Orthorhombic CaPdSi3 from first principles

This crystal was derived from CaNiSi3 (Cmmm; itself a constructed crystal) by replacing Ni by Pd.

How was it computed?
We optimised the atoms and lattice with plane-wave r2SCAN in our DFT code, keeping the symmetry. For comparison we relaxed it with PBEsol (our DFT code) and the machine-learned potential PET-OMat-S.

Computing times, on virtual CPUs of a shared AMD EPYC server
Method | k-points | One run
r2SCAN (our DFT code) | 8×8×8 | 1.7 min on 1 CPU
r2SCAN (VASP) | 8×8×8 | not given
PBEsol (our DFT code) | 8×8×8 | 66 s on 1 CPU
r2SCAN (our DFT code, second run) | 8×8×8 | 82 s on 1 CPU
HSE06 (our DFT code) | 8×8×8 | 49 s on 12 CPUs
PET-OMat-S | n/a | under 1 s on 1 CPU
One run is the wall time to compute the 10-atom cell from scratch, at fixed geometry with those k-points, plus any analysis of its bands, orbitals and charges, which differs between methods.

A machine-learned potential finds that this structure, once disturbed, distorts and gains at least 20 meV per atom. The density of states is a broadened average over interpolated bands, and can be 20% or more from the value at the Fermi level itself.

Where are the atoms?
The crystal is orthorhombic (Cmmm). Its primitive cell in extended XYZ format, in Å:
10
Lattice="3.9775 0 0 0 0 4.1553 1.9888 -11.0878 0" pbc="T T T"
Si 1.989 -1.167 0
Si 3.978 -9.921 0
Si 1.989 -9.933 2.078
Si 3.978 -1.155 2.078
Si 1.989 -4.879 2.078
Si 3.978 -6.209 2.078
Ca 1.989 -7.365 0
Ca 3.978 -3.723 0
Pd 1.989 -2.453 2.078
Pd 3.978 -8.635 2.078

What is known of its stability?
At 0 K, PBEsol finds it unstable, with imaginary vibration at the zone centre (down to 125i cm⁻¹).

What does the calculation predict?
Property | r2SCAN | PBEsol | PET-OMat-S
Formation energy (eV/atom) | −0.493 | −0.546 | −0.476
Volume per atom (Å³) | 18.33 | 17.95 | 18.60
Density of states at E_F (states/eV per atom) | 0.30 | 0.33 | n/a
Highest phonon at Γ (cm⁻¹) | n/a | 479 | 466

It has no band gap in r2SCAN. It has none in HSE06 either.